Relaxed surfaces of CsRbIn2Sb2Te2 (P-1)

Miller indices refer to the conventional cell with roughly a = 11.3 Å, b = 7.6 Å, c = 8.4 Å, alpha = 79.4°, beta = 94.7°, gamma = 65.3°. A slab's termination, or an adsorbate's site, needn't be the most stable one. Unless it was free, the lattice is the bulk crystal's, which may come from another functional.

A (110) slab (4 Cs, 8 In, 4 Rb, 8 Sb and 8 Te atoms), relaxed in r2SCAN+rVV10:
32
Lattice="8.4077 0 0 -2.3929 10.3031 0 0 0 29.3801" pbc="T T F"
Cs 3.166 2.354 8.263
Te 0.93 5.617 8.892
Sb 3.636 9.624 8.96
Sb -1.935 9.684 9.018
Rb 7.371 2.672 9.642
Te 5.09 5.285 10.014
In -1.161 7.11 10.09
In 2.947 7.097 10.18
In 2.971 10.274 11.67
In -1.295 10.279 11.774
Te 3.242 1.828 11.992
Rb 0.998 4.455 12.731
Sb -0.554 7.742 12.834
Sb 2.281 7.799 12.919
Te 7.397 1.388 13.101
Cs 5.161 4.966 13.853
Cs 4.326 0.413 15.528
Te 2.089 3.991 16.28
Sb -0.76 7.94 16.546
Sb 4.813 7.883 16.462
Rb 0.081 0.924 16.649
Te 6.244 3.551 17.388
In -0.019 5.403 17.606
In 4.123 5.408 17.71
In 4.147 8.585 19.2
In -0.153 8.572 19.29
Te 4.396 0.094 19.366
Rb 2.116 2.707 19.738
Sb 0.621 5.998 20.362
Sb 3.458 6.058 20.42
Te -2.244 10.065 20.488
Cs 6.321 3.025 21.118

A (010) slab (4 Cs, 8 In, 4 Rb, 8 Sb and 8 Te atoms), relaxed in r2SCAN+rVV10:
32
Lattice="8.4077 0 0 -1.2356 11.3702 0 0 0 28.3055" pbc="T T F"
Rb 1.043 9.278 8.464
Sb 0.52 2.797 8.562
Sb 6.102 2.755 8.655
Te 3.337 6.713 9.119
Cs 5.311 10.149 9.12
In 1.195 5.137 10.136
In 5.428 5.106 10.145
Te 7.487 7.057 10.43
In 1.26 1.709 11.117
In 5.471 1.817 11.292
Te 2.193 11.166 11.276
Te 7.574 0.262 12.414
Sb 1.877 4.026 12.699
Sb 4.709 4.133 12.786
Cs 4.299 7.903 12.906
Rb 0.144 9.099 13.485
Rb 3.328 1.465 14.82
Cs 7.58 2.661 15.4
Sb 7.171 6.431 15.52
Sb 1.595 6.538 15.606
Te 4.306 10.302 15.892
In 6.408 8.747 17.013
Te 0.043 10.769 17.03
In 2.212 8.856 17.189
Te 4.393 3.507 17.875
In 2.277 5.428 18.169
In 6.452 5.459 18.16
Cs 6.569 0.415 19.186
Te 0.135 3.851 19.187
Sb 2.952 7.768 19.744
Sb 5.778 7.809 19.651
Rb 2.429 1.286 19.841

A (10-1) slab (4 Cs, 8 In, 4 Rb, 8 Sb and 8 Te atoms), relaxed in r2SCAN+rVV10 with the first 15 atoms held:
32
Lattice="7.6348 0 0 1.3033 11.8588 0 0 0 28.9489" pbc="T T F"
Sb 8.075 7.186 12.06
Cs 5.801 11.397 12.137
Te 3.13 3.37 12.484
Te 2.025 11.538 12.829
Cs 6.989 3.512 13.177
Sb 4.715 7.722 13.253
In 2.102 8.84 13.711
In 3.558 3.839 15.237
Sb 5.237 6.158 15.562
Te 4.899 1.403 15.863
Rb 0.972 0.783 16.159
Rb 5.458 9.721 16.201
Te 1.531 9.101 16.498
Sb 1.193 4.346 16.799
In 2.872 6.665 17.123
Rb 7.276 5.255 8.725
Te 3.546 5.58 8.808
Sb 4.118 10.372 8.772
Rb 3.017 2.062 8.943
In 2.587 8.183 8.925
Te 6.755 1.807 9.513
Sb 7.585 8.806 9.776
In 1.672 11.242 10.024
In 3.102 5.998 11.603
In 4.449 1.306 18.673
Sb 1.611 2.885 19.181
Cs 7.112 6.893 19.201
Te 5.534 10.613 19.609
Te 3.384 7.189 19.893
In 3.84 4.473 19.977
Sb 6.183 2.997 20.158
Cs 1.758 10.975 20.231

A (20-1) slab (6 Cs, 12 In, 6 Rb, 12 Sb and 12 Te atoms), relaxed in r2SCAN+rVV10 with the first 23 atoms held:
48
Lattice="7.6348 0 0 0.0288 17.7246 0 0 0 31.7718" pbc="T T F"
Te 1.856 7.202 12.905
In 1.78 10.029 13.168
Cs 5.715 7.057 13.597
In 0.323 15.225 13.757
Sb 6.8 10.872 14.033
Rb 2.88 0.67 14.126
Te 6.617 17.708 14.151
Rb 7.333 3.367 15.249
Te 3.624 4.054 15.223
Sb 3.441 10.89 15.341
In 2.283 6.538 15.618
Cs 4.527 14.706 15.777
In 0.827 11.733 16.206
Te 0.751 14.56 16.469
Sb 3.963 8.537 16.838
Sb 7.553 6.382 17.252
Te 3.13 0.359 17.62
In 3.054 3.186 17.883
Cs 6.989 0.213 18.312
In 1.598 8.381 18.472
Sb 0.44 4.029 18.748
Rb 4.183 11.551 18.841
Te 0.257 10.865 18.867
Te 7.583 13.775 8.276
Cs 3.758 14.423 8.505
In 7.206 16.356 9.26
Sb 4.999 0.21 9.715
Rb 6.182 10.508 10.184
Sb 1.889 17.589 10.376
Te 2.343 10.875 10.507
In 0.949 13.286 10.945
Cs 3.243 3.789 11.079
In 6.948 1.164 11.572
Te 7.115 3.895 11.752
Sb 2.595 15.388 12.03
Sb 6.245 13.216 12.576
Te 4.709 14.805 19.868
Sb 4.753 3.87 20.052
Rb 0.784 14.243 20.236
In 3.394 17.199 20.302
Cs 5.888 7.643 20.367
In 2.149 5.005 20.888
Te 2.127 7.795 21.17
Sb 5.104 1.492 21.55
Sb 0.961 17.528 21.813
In 2.446 1.906 22.52
Te 1.732 4.349 23.652
Rb 5.6 4.195 23.822

A (20-1) slab (6 Cs, 12 In, 6 Rb, 12 Sb and 12 Te atoms), relaxed in r2SCAN+rVV10 with the first 23 atoms held:
48
Lattice="7.6348 0 0 0.0288 17.7246 0 0 0 31.7718" pbc="T T F"
Te 1.856 7.202 12.905
In 1.78 10.029 13.168
Cs 5.715 7.057 13.597
In 0.323 15.225 13.757
Sb 6.8 10.872 14.033
Rb 2.88 0.67 14.126
Te 6.617 17.708 14.151
Rb 7.333 3.367 15.249
Te 3.624 4.054 15.223
Sb 3.441 10.89 15.341
In 2.283 6.538 15.618
Cs 4.527 14.706 15.777
In 0.827 11.733 16.206
Te 0.751 14.56 16.469
Sb 3.963 8.537 16.838
Sb 7.553 6.382 17.252
Te 3.13 0.359 17.62
In 3.054 3.186 17.883
Cs 6.989 0.213 18.312
In 1.598 8.381 18.472
Sb 0.44 4.029 18.748
Rb 4.183 11.551 18.841
Te 0.257 10.865 18.867
Te 0.118 13.805 8.266
Cs 3.945 14.3 8.676
In 7.359 16.385 9.211
Sb 5.116 0.25 9.581
Rb 6.295 10.413 10.258
Sb 2.004 17.594 10.447
Te 2.427 10.871 10.517
In 1.011 13.269 10.96
Cs 3.231 3.833 11.096
In 6.947 1.158 11.585
Te 7.109 3.884 11.744
Sb 2.636 15.373 12.088
Sb 6.273 13.216 12.546
Te 4.715 14.812 19.864
Sb 4.724 3.869 20.095
Rb 0.785 14.238 20.228
In 3.396 17.199 20.306
Cs 5.874 7.658 20.354
In 2.116 5.012 20.914
Te 2.114 7.797 21.178
Sb 5.097 1.494 21.581
Sb 0.956 17.518 21.803
In 2.416 1.912 22.51
Te 1.684 4.337 23.669
Rb 5.545 4.219 23.845

A (-212) slab (8 Cs, 16 In, 8 Rb, 16 Sb and 16 Te atoms), relaxed in r2SCAN+rVV10 with the first 22 atoms held:
64
Lattice="13.4432 0 0 2.7061 16.0501 0 0 0 27.994" pbc="T T F"
In 7.247 4.165 11.737
Te 11.055 10.887 11.958
Sb 5.686 1.819 12.329
Te 10.027 3.922 12.315
Te 1.65 4.232 13.173
Sb 5.992 6.335 13.159
Te 3.329 13.317 13.529
In 4.431 3.989 13.751
In 5.745 11.848 13.794
Rb 12.32 6.469 13.889
Cs 12.747 13.702 14.105
Sb 7.962 13.648 14.163
Cs 2.526 0.503 14.34
Sb 7.311 0.557 14.282
Rb 2.953 7.736 14.555
In 9.528 2.357 14.651
In 10.843 10.216 14.694
Te 11.944 0.888 14.916
Sb 9.281 7.87 15.286
Te 13.623 9.973 15.272
Te 5.246 10.283 16.13
Sb 9.587 12.386 16.116
Cs 5.316 1.492 8.204
Sb 1.506 1.637 8.275
Sb 2.344 4.316 8.477
Cs 11.883 4.532 8.723
Rb 12.14 11.784 8.721
Te 7.546 4.555 8.91
In 4.859 5.351 9.203
Sb 4.8 11.869 9.313
Te 9.338 14.035 9.333
In 6.531 14.034 9.491
Te 14.114 14.318 10.23
Sb 2.485 0.234 10.549
Te 13.085 7.528 10.549
In 3.374 14.007 10.767
Rb 8.798 0.591 10.863
In 1.878 5.88 10.877
Sb 4.396 7.44 11.046
Cs 9.048 7.712 11.132
Sb 6.48 10.716 11.271
Rb 12.825 1.564 11.577
Cs 15.13 10.526 11.554
In 8.755 12.464 11.709
Te 4.144 3.483 16.504
In 6.435 1.877 16.678
In 8.001 9.941 16.815
Cs 13.296 3.648 17.033
Rb 2.3 12.255 17.134
Sb 8.798 3.466 17.215
In 13.274 8.017 17.296
Sb 10.76 6.839 17.443
In 14.218 15.923 17.522
Cs 6.113 6.63 17.723
Sb 12.092 13.63 17.748
Te 2.073 6.715 17.954
Te 3.479 15.495 18.171
Rb 6.49 13.117 18.377
Te 5.61 0.202 18.841
In 11.04 15.893 18.847
Sb 10.194 1.927 19.127
Rb 2.737 2.106 19.592
Te 7.969 9.681 19.551
In 10.468 8.307 20.163

A (-212) slab (16 Cs, 32 In, 16 Rb, 32 Sb and 32 Te atoms), relaxed in r2SCAN+rVV10 with the first 42 atoms held:
128
Lattice="16.2766 0 0 -4.47 26.5122 0 0 0 28.209" pbc="T T F"
Te 10.339 4.166 11.958
Te 8.104 17.422 11.958
Te 3.3 4.021 12.315
Sb 0.504 7.952 12.329
Te 1.065 17.277 12.315
Sb -1.731 21.208 12.329
Sb 5.008 8.401 13.159
Te 2.212 12.332 13.173
Sb 2.773 21.657 13.159
Te -0.023 25.589 13.173
Te 11.45 12.188 13.529
Te 9.215 25.444 13.529
In 2.435 9.55 13.751
In 10.403 9.561 13.794
In 0.2 22.807 13.751
In 8.168 22.817 13.794
Rb 6.192 2.183 13.889
Rb 3.957 15.439 13.889
Cs 13.395 2.964 14.105
Cs 11.16 16.22 14.105
Sb 12.546 7.674 14.163
Sb 10.311 20.93 14.163
Sb -0.47 6.139 14.282
Cs -1.319 10.849 14.34
Sb -2.705 19.396 14.282
Cs -3.554 24.105 14.34
Rb 5.884 11.631 14.555
Rb 3.649 24.887 14.555
In 1.673 4.252 14.651
In 9.641 4.263 14.694
In -0.562 17.509 14.651
In 7.406 17.519 14.694
Te 0.627 1.626 14.916
Te -1.608 14.882 14.916
Te 9.864 1.481 15.272
Sb 7.069 5.412 15.286
Te 7.629 14.737 15.272
Sb 4.834 18.668 15.286
Sb 11.572 5.861 16.116
Te 8.777 9.793 16.13
Sb 9.337 19.117 16.116
Te 6.542 23.049 16.13
Cs -2.118 21.542 8.182
Sb -0.288 12.164 8.338
Sb -2.572 25.333 8.277
Sb 2.46 11.686 8.381
Sb 0.203 24.935 8.469
Cs 4.227 2.353 8.702
Rb 11.412 3.251 8.706
Cs 2.032 15.562 8.686
Rb 9.238 16.464 8.744
Te 1.256 19.834 8.94
Te 3.403 6.537 8.953
In 3.667 9.295 9.191
In 1.598 22.61 9.225
Sb 10.434 10.43 9.345
Te 13.119 6.341 9.383
In 12.897 9.1 9.387
Te 10.92 19.669 9.365
Sb 8.047 23.767 9.355
In 10.48 22.438 9.499
Te 12.049 14.928 10.246
Te 14.264 1.776 10.264
Rb 0.006 4.913 10.37
Sb -1.446 10.794 10.508
Sb -3.805 24.14 10.543
Te 7.365 1.607 10.557
Te 5.149 14.851 10.58
In 12.275 12.206 10.801
In 3.853 12.375 10.841
Rb -2.416 17.913 10.838
In 9.93 25.57 10.765
In 1.642 25.65 10.877
Sb 5.741 10.101 10.98
Cs 6.86 5.644 11.125
Cs 4.63 18.847 11.13
Sb 3.595 23.419 11.052
Sb 9.404 8.669 11.275
Sb 7.136 21.92 11.286
Cs 8.444 13.212 11.482
Cs 10.674 0.138 11.552
Rb 1.426 0.946 11.578
Rb -0.758 14.122 11.605
In 11.498 6.691 11.703
In 9.24 19.96 11.708
In 3.062 6.778 11.781
In 0.818 20.027 11.773
Te 1.902 9.716 16.52
Te -0.406 22.976 16.498
In 0.69 7.188 16.698
In -1.561 20.421 16.721
In 8.959 7.008 16.77
In 6.709 20.262 16.794
Rb 8.304 26.288 16.831
Cs 3.583 0.634 16.995
Cs 1.341 13.825 16.981
Rb 10.33 12.944 17.107
Sb 2.718 5.141 17.16
Sb 0.436 18.361 17.193
In 7.912 1.532 17.317
In 5.663 14.754 17.308
Cs 2.938 21.366 17.308
Sb 6.266 3.769 17.43
Sb 4.024 17.013 17.416
In 15.957 1.749 17.599
In 13.684 14.981 17.573
Cs 5.365 8.299 17.675
Sb 13.429 3.196 17.931
Sb 11.174 16.532 17.873
Te 4.783 12.325 17.988
Rb 9.863 22.247 17.977
Te 13.78 12.231 18.115
Te 11.589 25.482 18.145
Te 2.617 25.558 18.058
Rb 11.851 8.938 18.337
In 15.377 4.816 18.888
Te -1.065 7.571 18.907
In 13.155 18.075 18.89
Te -3.243 20.834 18.976
Sb 1.56 3.457 19.094
Sb -0.708 16.657 19.114
Te 8.645 6.972 19.519
Te 6.18 20.413 19.523
Rb 0.36 10.721 19.642
Rb -1.844 24.008 19.659
Cs 5.628 24.165 19.776
In 7.897 4.224 20.066
In 5.086 17.756 20.218

A (20-1) slab (6 Cs, 12 In, 6 Rb, 12 Sb and 12 Te atoms), relaxed in r2SCAN+rVV10 with the first 16 atoms held:
48
Lattice="7.6348 0 0 0.0288 17.7246 0 0 0 29.4542" pbc="T T F"
Rb 7.333 3.367 12.931
Te 3.624 4.054 12.905
Sb 3.441 10.89 13.023
In 2.283 6.538 13.3
Cs 4.527 14.706 13.46
In 0.827 11.733 13.888
Te 0.751 14.56 14.151
Sb 3.963 8.537 14.52
Sb 7.553 6.382 14.934
Te 3.13 0.359 15.303
In 3.054 3.186 15.566
Cs 6.989 0.213 15.994
In 1.598 8.381 16.154
Sb 0.44 4.029 16.431
Te 0.257 10.865 16.549
Rb 4.183 11.551 16.523
Rb 6.122 10.455 8.016
Te 2.347 10.766 8.121
Sb 1.767 17.525 8.114
Cs 2.781 3.862 8.719
In 1.375 13.187 9.076
Te 6.592 3.626 9.331
In 7.375 1.034 9.494
Sb 2.771 15.511 9.837
Sb 6.375 13.312 10.161
Te 1.898 7.188 10.559
In 1.795 9.984 10.848
Cs 5.779 7.012 11.4
In 0.414 15.281 11.477
Rb 3.116 0.738 11.725
Sb 6.813 10.925 11.661
Te 6.709 17.704 12.018
Te 4.836 14.939 17.436
Rb 0.765 14.181 17.729
Sb 4.703 3.994 17.793
In 3.495 17.363 17.977
Cs 5.736 7.907 18.054
In 2.086 4.935 18.606
Te 1.983 7.731 18.896
Sb 5.141 1.607 19.293
Sb 1.139 17.132 19.617
In 4.141 13.885 19.96
Te 4.923 11.293 20.124
In 2.506 1.731 20.378
Cs 1.1 11.057 20.735
Te 1.534 4.153 21.333
Sb 2.143 15.118 21.34
Rb 5.394 4.464 21.439

A (-112) slab (6 Cs, 12 In, 6 Rb, 12 Sb and 12 Te atoms), relaxed in r2SCAN+rVV10 with the first 16 atoms held:
48
Lattice="11.9303 0 0 6.0233 15.1669 0 0 0 26.2851" pbc="T T F"
Sb 11.43 1.578 11.716
Sb 11.596 5.142 12.239
Cs 3.437 4.023 12.913
Rb 12.83 12.772 12.913
Te 16.431 12.301 13.049
In 3.487 0.013 13.136
In 12.422 7.763 13.097
Te 7.097 5.759 13.431
Sb 9.264 12.324 13.4
Sb 0.998 1.116 14.081
Te 3.165 7.681 14.051
In 6.775 13.427 14.346
Te 5.761 1.139 14.432
In 9.771 5.677 14.384
Rb 9.363 0.668 14.568
Cs 6.825 9.418 14.569
Sb 6.893 10.733 8.532
Sb 6.246 13.444 8.656
Rb 13.571 6.264 9.14
Cs 10.445 12.505 9.278
Te 5.079 5.79 9.577
Te 13.749 14.354 9.916
Sb 9.971 5.679 9.956
In 1.447 0.263 10.169
In 10.226 8.406 10.372
Te 4.08 0.911 10.502
Cs 7.398 2.82 10.767
In 7.291 6.801 10.808
Rb 4.271 9.253 10.848
In 16.277 14.007 10.793
Te 12.67 9.607 10.859
Sb 7.852 9.71 10.98
Sb 10.677 8.3 15.306
Sb 10.692 11.875 15.793
In 11.97 14.295 16.404
Sb 2.299 3.711 16.563
Te 9.46 3.839 16.594
In 2.912 6.572 16.632
Rb 5.895 4.081 16.714
Cs 14.924 10.733 16.8
In 11.937 5.029 17.041
Te 6.416 12.565 17
Sb 12.249 7.752 17.589
Te 5.202 7.533 17.815
Te 14.239 14.496 17.789
In 8.721 11.127 17.963
Cs 11.739 0.951 18.072
Rb 8.65 7.154 18.426

A (-111) slab (10 Cs, 20 In, 10 Rb, 20 Sb and 20 Te atoms), relaxed in r2SCAN+rVV10:
80
Lattice="10.4651 0 0 1.143 13.3945 0 0 0 38.1417" pbc="T T F"
Rb 3.624 8.929 7.579
Te 10.59 9.534 8.344
Sb 5.024 1.61 8.935
In 1.4 11.846 9.012
Sb 9.685 0.962 9.207
Cs 9.817 5.542 9.485
In 2.995 3.417 9.578
Te 3.237 6.166 9.725
Cs 7.759 11.545 10.318
Sb 6.926 3.058 10.446
Te 3.743 11.133 10.48
In 3.279 0.445 10.974
Sb 0.956 2.181 11.093
Te 7.133 7.761 11.059
In 5.541 5.456 11.299
Rb 1.267 8.701 11.707
Rb 11.028 12.917 12.837
In 6.298 2.481 13.192
Te 4.689 0.154 13.376
Sb 10.735 5.663 13.486
In 8.45 7.423 13.544
Sb 4.853 4.835 14.005
Cs 5.137 9.608 13.96
Te 9.078 10.159 14.072
Sb 2.197 7.141 14.943
Te 8.335 1.881 15.105
Cs 1.891 2.348 15.053
In 8.987 4.619 15.511
Sb 6.685 6.347 15.552
Te 2.453 11.78 15.649
In 11.243 9.491 15.817
Rb 7.355 12.62 16.369
Rb 5.471 3.403 17.294
In 1.629 6.544 17.698
Te 10.415 4.264 17.915
Sb 6.126 9.672 18.056
In 3.843 11.432 18.093
Cs 9.841 0.243 18.56
Te 3.335 0.768 18.613
Sb 10.65 8.88 18.554
Te 3.716 5.861 19.529
Cs 7.676 6.386 19.582
Sb 8.009 11.144 19.588
In 4.352 8.592 20.049
Sb 2.069 10.352 20.085
Te 7.101 2.365 20.226
In 5.423 0.086 20.443
Rb 1.58 3.227 20.848
Rb 0.84 7.404 21.773
In 7.417 10.533 22.324
Te 5.742 8.245 22.492
Sb 0.367 0.283 22.59
In 8.529 2.011 22.63
Te 9.182 4.749 23.036
Cs 5.161 4.282 23.089
Sb 5.997 12.883 23.199
Sb 2.199 1.795 24.137
Te 9.581 9.866 24.069
Cs 3.058 10.416 24.181
In 10.21 12.602 24.598
Sb 6.781 0.967 24.656
Te 2.363 6.476 24.766
In 0.754 4.149 24.95
Rb 7.632 7.107 25.304
Rb 6.928 11.323 26.435
In 1.51 1.174 26.842
Sb 6.096 4.449 27.049
Te 1.062 12.263 27.082
In 3.773 6.185 27.168
Sb 10.591 3.572 27.695
Te 4.451 8.892 27.662
Cs 10.901 8.479 27.824
Te 3.814 0.463 28.417
In 4.057 3.212 28.563
Cs 7.7 1.088 28.657
Sb 7.832 5.668 28.934
In 6.794 8.178 29.13
Sb 2.028 5.02 29.206
Te 8.07 10.49 29.798
Rb 4.571 11.096 30.562

A (21-2) slab (8 Cs, 16 In, 8 Rb, 16 Sb and 16 Te atoms), relaxed in r2SCAN+rVV10 with the first 26 atoms held:
64
Lattice="13.4432 0 0 1.766 14.367 0 0 0 29.5374" pbc="T T F"
In 9.792 0.535 12.473
Te 9.225 9.834 12.563
Sb 4.591 10.544 12.65
Cs 13.249 10.526 12.572
Te 7.012 0.873 13.001
Te 1.946 1.756 13.233
Sb 6.132 6.452 13.584
Cs 10.917 6.47 13.662
Te 1.499 7.162 13.671
In 12.608 2.094 13.76
In 6.809 9.218 13.922
Rb 6.005 13.381 14.436
Sb 13.119 14.058 14.74
Sb 2.966 11.436 14.797
Rb 10.081 12.113 15.101
In 7.511 1.909 15.615
In 1.711 9.033 15.777
Te 12.82 3.965 15.866
Cs 3.402 4.657 15.876
Sb 8.187 4.675 15.953
Te 12.374 9.371 16.304
Te 7.307 10.254 16.537
Sb 9.728 0.583 16.888
Cs 1.07 0.601 16.965
Te 5.095 1.293 16.975
In 4.527 10.592 17.064
Sb 7.873 8.794 8.002
Rb 1.243 9.435 8.484
Te 4.299 1.266 9.216
Sb 12.933 1.698 9.318
Cs 7.981 2.25 9.262
In 6.265 7.224 9.451
Te 3.487 6.841 9.672
Cs 7.411 12.118 10.016
Te 12.149 7.673 10.232
In 9.423 8.096 10.231
In 14.136 13.496 10.217
Te 11.427 12.912 10.409
Sb 3.243 12.245 10.488
In 1.992 0.754 10.577
Rb 0.756 4.841 10.888
Sb 11.239 2.777 11.351
Sb 7.753 5.785 11.378
Rb 4.701 3.667 11.716
In 3.856 7.755 12.304
In 10.463 3.372 17.233
Rb 9.618 7.459 17.821
Sb 6.567 5.342 18.16
Sb 3.08 8.35 18.187
Rb 13.564 6.286 18.649
In 12.328 10.373 18.96
Sb 12.842 13.249 19.049
Te 4.658 12.582 19.129
In 4.896 3.031 19.306
Te 2.171 3.454 19.305
In 1.949 11.998 19.32
Cs 8.674 13.376 19.521
Te 10.833 4.285 19.865
In 8.054 3.903 20.086
Sb 1.387 9.429 20.22
Cs 6.338 8.877 20.276
Te 10.02 9.861 20.321
Rb 13.076 1.691 21.053
Sb 6.447 2.333 21.536

A (221) slab (12 Cs, 24 In, 12 Rb, 24 Sb and 24 Te atoms), relaxed in r2SCAN+rVV10:
96
Lattice="10.5773 0 0 1.9435 17.2728 0 0 0 36.7236" pbc="T T F"
Sb 10.49 14.654 8.378
Cs 7.498 5.726 8.493
Sb 7.041 1.835 9.018
Te 0.559 4.804 9.044
Te 5.977 14.744 9.248
In 8.337 16.214 9.299
In 9.772 2.468 9.358
Sb 9.883 12.094 9.434
Rb 2.929 13.147 9.468
Cs 1.423 8.554 9.982
Te 5.282 10.304 10.039
Rb 3.593 2.913 10.089
Te 0.898 0.476 10.216
In 7.183 12.425 10.409
In 11.15 16.106 10.786
Sb 7.013 0.565 11.628
Sb 8.462 7.089 11.736
In 6.168 8.733 12.224
In 10.306 12.428 12.25
Te 3.985 6.95 12.532
Sb 7.913 4.471 12.75
Rb 0.865 5.327 12.803
Cs 5.514 16.156 12.765
Te 12.185 14.498 12.867
Sb 7.653 12.795 13.25
Te 11.602 10.187 13.414
Rb 4.088 11.982 13.372
Te 3.313 2.774 13.725
Cs 10.181 1.2 13.793
In 5.284 4.827 13.897
In 9.286 8.668 13.933
Sb 7.034 10.327 14.512
Sb 8.578 16.901 15.213
In 8.415 4.959 15.604
In 4.368 1.272 15.904
Cs 3.661 8.652 16.039
Te 10.268 7.082 16.064
Te 4.06 16.89 16.347
Rb 11.554 15.17 16.446
Sb 8.024 14.409 16.457
Sb 5.803 5.373 16.675
Rb 2.222 4.655 16.99
Cs 10.098 11.034 16.953
Te 3.443 12.537 17.03
Te 9.708 2.923 17.098
In 7.46 1.245 17.464
In 5.354 14.626 17.471
Sb 5.223 2.96 18.07
Sb 6.629 9.327 18.654
In 4.392 11.042 19.259
In 8.441 14.934 19.252
Te 2.143 9.364 19.625
Rb 9.629 7.631 19.734
Te 10.352 17.023 19.693
Cs 1.753 1.253 19.77
Sb 6.048 6.913 20.048
Rb 2.241 14.39 20.278
Sb 5.77 15.15 20.267
Te 9.735 12.669 20.377
Cs 8.19 3.635 20.685
Te 1.583 5.204 20.66
In 7.484 11.015 20.82
In 3.436 7.328 21.12
Sb 5.217 12.659 21.51
Sb 4.818 1.96 22.212
In 2.565 3.619 22.791
In 6.567 7.459 22.827
Cs 1.67 11.087 22.931
Te 8.539 9.513 22.999
Te 0.25 2.1 23.309
Rb 7.764 0.305 23.352
Sb 6.142 16.764 23.474
Rb 10.987 6.96 23.921
Te 12.187 15.062 23.856
Sb 3.939 7.816 23.974
Cs 8.281 13.404 23.959
Te 7.867 5.336 24.191
In 5.683 3.554 24.499
In 3.489 17.131 24.473
Sb 3.389 5.198 24.987
Sb 4.839 11.722 25.096
In 2.645 13.453 25.937
In 6.611 17.134 26.315
Te 10.953 11.811 26.507
Rb 8.258 9.374 26.634
Te 6.569 1.983 26.684
Cs 10.428 3.733 26.741
Sb 1.969 0.193 27.29
Rb 10.866 16.412 27.255
In 2.079 9.818 27.366
In 5.458 13.345 27.425
Te 7.818 14.815 27.476
Te 11.293 7.482 27.68
Sb 4.81 10.451 27.705
Cs 4.354 6.561 28.231
Sb 3.305 14.906 28.345
